Relaxed structures: R-3m Cs2O(10-14) on Pnma CaSc2O4(100)

3 cells of Cs2O(10-14) on 3 of CaSc2O4(100), with [12-3-1] along [010]; the film is strained by +4.7% and −0.1% in the plane and −2.1% along its normal. The learned potential PET-MAD placed the film on the substrate, for up to three pairs of terminations. DFT then relaxed up to 6 Å on each side of the interface, with the rest of the substrate held and the rest of the film rigid, and the same atoms of each slab alone.

The interface (24 Ca, 42 Cs, 117 O and 48 Sc atoms), relaxed in r2SCAN+rVV10:
231
Lattice="-9.4184 0 0 -3.1395 -11.1033 0 0 0 51.2" pbc="T T F"
Ca -7.059 -1.827 6.834
Ca -3.92 -1.827 6.834
Ca -0.78 -1.827 6.834
O -8.632 -3.459 6.973
O -5.492 -3.459 6.973
O -2.353 -3.459 6.973
O -8.632 -0.228 7.537
O -5.492 -0.228 7.537
O -2.353 -0.228 7.537
O -10.203 -6.345 8.142
O -7.063 -6.345 8.142
O -3.924 -6.345 8.142
Sc -10.203 -4.368 8.132
Sc -7.064 -4.368 8.132
Sc -3.924 -4.368 8.132
Sc -10.203 -9.936 8.24
Sc -7.064 -9.936 8.24
Sc -3.924 -9.936 8.24
O -11.773 -8.811 8.707
O -8.633 -8.811 8.707
O -5.494 -8.811 8.707
O -7.062 -2.338 9.097
O -3.923 -2.338 9.097
O -0.783 -2.338 9.097
Sc -8.632 -6.789 9.336
Sc -5.493 -6.789 9.336
Sc -2.353 -6.789 9.336
O -8.631 -4.675 9.59
O -5.491 -4.675 9.59
O -2.352 -4.675 9.59
Sc -8.632 -1.22 9.685
Sc -5.492 -1.22 9.685
Sc -2.353 -1.22 9.685
O -10.203 -10.841 10.012
O -7.063 -10.841 10.012
O -3.924 -10.841 10.012
O -10.203 -7.482 10.811
O -7.064 -7.482 10.811
O -3.925 -7.482 10.811
Ca -11.774 -9.281 11.178
Ca -8.635 -9.281 11.178
Ca -5.495 -9.281 11.178
Ca -10.201 -3.928 11.213
Ca -7.062 -3.928 11.213
Ca -3.923 -3.928 11.213
O -8.634 -1.902 11.601
O -5.494 -1.902 11.601
O -2.355 -1.902 11.601
O -8.633 -5.29 12.375
O -5.494 -5.29 12.375
O -2.355 -5.29 12.375
O -10.203 -10.259 12.792
O -7.064 -10.259 12.792
O -3.924 -10.259 12.792
Sc -10.203 -6.74 12.792
Sc -7.064 -6.74 12.792
Sc -3.924 -6.74 12.792
Sc -7.064 -1.245 12.879
Sc -3.924 -1.245 12.879
Sc -0.785 -1.245 12.879
O -8.633 -7.95 13.351
O -5.494 -7.95 13.351
O -2.355 -7.95 13.351
O -10.203 -3.153 13.742
O -7.064 -3.153 13.742
O -3.924 -3.153 13.742
Sc -11.773 -9.858 14.214
Sc -8.633 -9.858 14.214
Sc -5.494 -9.858 14.214
Sc -8.633 -4.363 14.301
Sc -5.494 -4.363 14.301
Sc -2.355 -4.363 14.301
O -8.633 -0.845 14.301
O -5.494 -0.845 14.301
O -2.355 -0.845 14.301
O -10.203 -5.813 14.718
O -7.064 -5.813 14.718
O -3.924 -5.813 14.718
O -10.203 -9.188 15.508
O -7.064 -9.188 15.508
O -3.924 -9.188 15.508
Ca -8.633 -7.251 15.849
Ca -5.494 -7.251 15.849
Ca -2.355 -7.251 15.849
Ca -7.064 -1.7 15.955
Ca -3.924 -1.7 15.955
Ca -0.785 -1.7 15.955
O -8.633 -3.636 16.295
O -5.494 -3.636 16.295
O -2.355 -3.636 16.295
O -8.633 -0.261 17.085
O -5.494 -0.261 17.085
O -2.355 -0.261 17.085
Sc -10.203 -9.915 17.503
Sc -7.064 -9.915 17.503
Sc -3.924 -9.915 17.503
O -10.203 -6.396 17.503
O -7.064 -6.396 17.503
O -3.924 -6.396 17.503
Sc -10.203 -4.306 17.59
Sc -7.064 -4.306 17.59
Sc -3.924 -4.306 17.59
O -11.773 -8.705 18.061
O -8.633 -8.705 18.061
O -5.494 -8.705 18.061
O -7.064 -2.398 18.453
O -3.924 -2.398 18.453
O -0.785 -2.398 18.453
Sc -8.633 -6.797 18.925
Sc -5.494 -6.797 18.925
Sc -2.355 -6.797 18.925
O -8.633 -4.707 19.012
O -5.494 -4.707 19.012
O -2.355 -4.707 19.012
Sc -8.634 -1.189 19.011
Sc -5.494 -1.189 19.011
Sc -2.355 -1.189 19.011
O -10.203 -10.842 19.429
O -7.064 -10.842 19.429
O -3.924 -10.842 19.429
O -10.21 -7.45 20.214
O -3.918 -7.468 20.205
O -7.061 -7.449 20.196
Ca -11.769 -9.448 20.541
Ca -8.631 -9.443 20.546
Ca -5.505 -9.45 20.547
Ca -3.915 -3.752 20.611
Ca -10.175 -3.787 20.671
Ca -7.09 -3.791 20.659
O -8.634 -1.919 21.025
O -5.489 -1.927 21.03
O -2.358 -1.929 21.034
O -8.65 -5.299 21.799
O -5.45 -5.274 21.757
O -2.366 -5.282 21.797
Sc -3.94 -6.796 22.118
Sc -10.145 -6.711 22.14
Sc -7.101 -6.71 22.149
O -7.079 -10.267 22.16
O -10.223 -10.242 22.178
O -3.905 -10.244 22.173
Sc -7.063 -1.256 22.407
Sc -0.792 -1.263 22.446
Sc -3.929 -1.255 22.488
O -8.634 -7.909 22.716
O -5.504 -7.905 22.683
O -2.345 -7.888 22.725
O -10.22 -3.229 23.195
O -7.032 -3.208 23.161
O -3.904 -3.229 23.241
Sc -5.501 -4.421 23.536
Sc -11.786 -9.885 23.583
Sc -8.639 -9.867 23.581
Sc -5.5 -9.848 23.579
Sc -2.336 -4.428 23.572
O -8.636 -0.782 23.728
O -5.521 -0.774 23.724
O -2.347 -0.759 23.699
Sc -8.602 -4.242 23.998
O -7.005 -5.811 24.113
O -10.235 -5.822 24.323
O -3.934 -5.79 24.328
O -7.064 -9.173 24.756
O -3.942 -9.075 24.849
O -10.213 -9.13 24.904
Ca -2.357 -7.378 24.917
Ca -8.507 -7.361 25.075
Ca -5.616 -7.365 25.147
O -8.5 -3.729 25.89
Cs -7.133 -1.234 26.052
Cs -1.656 -1.935 26.158
O -7.116 -7.052 26.887
Cs -5.797 -4.495 27.166
Cs -7.401 -10.033 27.399
Cs -3.235 -9.686 27.606
Cs -9.359 -5.501 27.626
O -2.117 -0.309 28.433
Cs -6.247 -7.159 29.799
Cs -8.366 -2.702 29.801
O -5.978 -4.341 29.919
O -3.537 -7.883 30.037
Cs -4.783 -1.514 30.047
O -7.537 -0.275 30.025
Cs -10.116 -8.736 30.098
Cs -3.057 -5.155 30.075
Cs -4.147 -10.67 30.678
Cs -7.158 -9.757 32.886
O -9.912 -8.755 32.882
Cs -3.246 -7.759 32.873
Cs -9.251 -6.055 32.886
O -2.586 -5.054 32.882
Cs -5.339 -4.058 32.873
Cs -1.925 -2.354 32.886
O -4.679 -1.353 32.882
Cs -7.432 -0.357 32.873
Cs -4.144 -10.613 35.709
O -6.898 -9.612 35.705
Cs -9.651 -8.616 35.696
Cs -6.237 -6.912 35.709
O -8.991 -5.911 35.705
Cs -2.326 -4.915 35.696
Cs -8.33 -3.211 35.709
O -1.666 -2.21 35.705
Cs -4.419 -1.214 35.696
O -3.885 -10.469 38.528
Cs -6.638 -9.473 38.519
Cs -3.224 -7.769 38.532
O -5.978 -6.768 38.528
Cs -8.731 -5.772 38.519
Cs -5.317 -4.068 38.532
O -8.071 -3.067 38.528
Cs -1.405 -2.071 38.519
Cs -7.41 -0.367 38.532
Cs -9.566 -8.591 41.134
Cs -2.241 -4.89 41.134
Cs -4.334 -1.189 41.134
Cs -3.575 -10.399 41.357
O -2.938 -7.634 41.401
Cs -5.668 -6.698 41.357
O -5.031 -3.933 41.401
Cs -7.761 -2.996 41.357
O -7.124 -0.232 41.401
O -8.655 -8.277 43.674
O -1.329 -4.576 43.674
O -3.422 -0.875 43.674
Cs -9.476 -11 44.077
Cs -2.151 -7.299 44.077
Cs -4.244 -3.598 44.077
Cs -6.202 -9.378 44.326
Cs -8.295 -5.677 44.326
Cs -0.97 -1.975 44.326

The strained slab of R-3m Cs2O(10-14) alone (42 Cs and 21 O atoms), relaxed in r2SCAN+rVV10:
63
Lattice="-9.4184 0 0 -3.1395 -11.1033 0 0 0 30.24" pbc="T T F"
Cs -7.503 -9.799 6.537
Cs -9.592 -6.093 6.532
Cs -2.268 -2.393 6.535
Cs -8.403 -0.793 6.75
Cs -4.223 -8.195 6.75
Cs -6.309 -4.495 6.757
O -5.049 -10.896 7.104
O -7.141 -7.197 7.101
O -9.235 -3.493 7.105
O -3.477 -7.866 9.417
O -5.576 -4.169 9.422
O -7.656 -0.461 9.413
Cs -10.152 -8.802 9.466
Cs -2.832 -5.106 9.466
Cs -4.921 -1.407 9.466
Cs -4.136 -10.615 9.691
Cs -6.237 -6.92 9.691
Cs -8.33 -3.209 9.693
Cs -7.096 -9.73 12.295
O -9.85 -8.729 12.291
Cs -3.184 -7.733 12.282
Cs -9.189 -6.029 12.295
O -2.524 -5.028 12.291
Cs -5.277 -4.032 12.282
Cs -1.863 -2.328 12.295
O -4.617 -1.327 12.291
Cs -7.37 -0.331 12.282
Cs -4.082 -10.587 15.118
O -6.836 -9.586 15.114
Cs -9.589 -8.59 15.105
Cs -6.175 -6.886 15.118
O -8.929 -5.885 15.114
Cs -2.264 -4.888 15.105
Cs -8.268 -3.185 15.118
O -1.604 -2.183 15.114
Cs -4.357 -1.187 15.105
O -3.823 -10.442 17.937
Cs -6.576 -9.446 17.927
Cs -3.162 -7.742 17.941
O -5.916 -6.741 17.937
Cs -8.669 -5.745 17.927
Cs -5.255 -4.041 17.941
O -8.009 -3.04 17.937
Cs -1.343 -2.044 17.927
Cs -7.348 -0.34 17.941
Cs -9.504 -8.564 20.543
Cs -2.179 -4.863 20.543
Cs -4.272 -1.162 20.543
Cs -3.513 -10.372 20.766
O -2.876 -7.608 20.81
Cs -5.606 -6.671 20.766
O -4.969 -3.907 20.81
Cs -7.699 -2.97 20.766
O -7.062 -0.206 20.81
O -8.593 -8.25 23.083
O -10.686 -4.549 23.083
O -3.36 -0.848 23.083
Cs -9.414 -10.974 23.486
Cs -2.089 -7.273 23.486
Cs -4.182 -3.571 23.486
Cs -6.14 -9.351 23.735
Cs -8.233 -5.65 23.735
Cs -0.908 -1.949 23.735
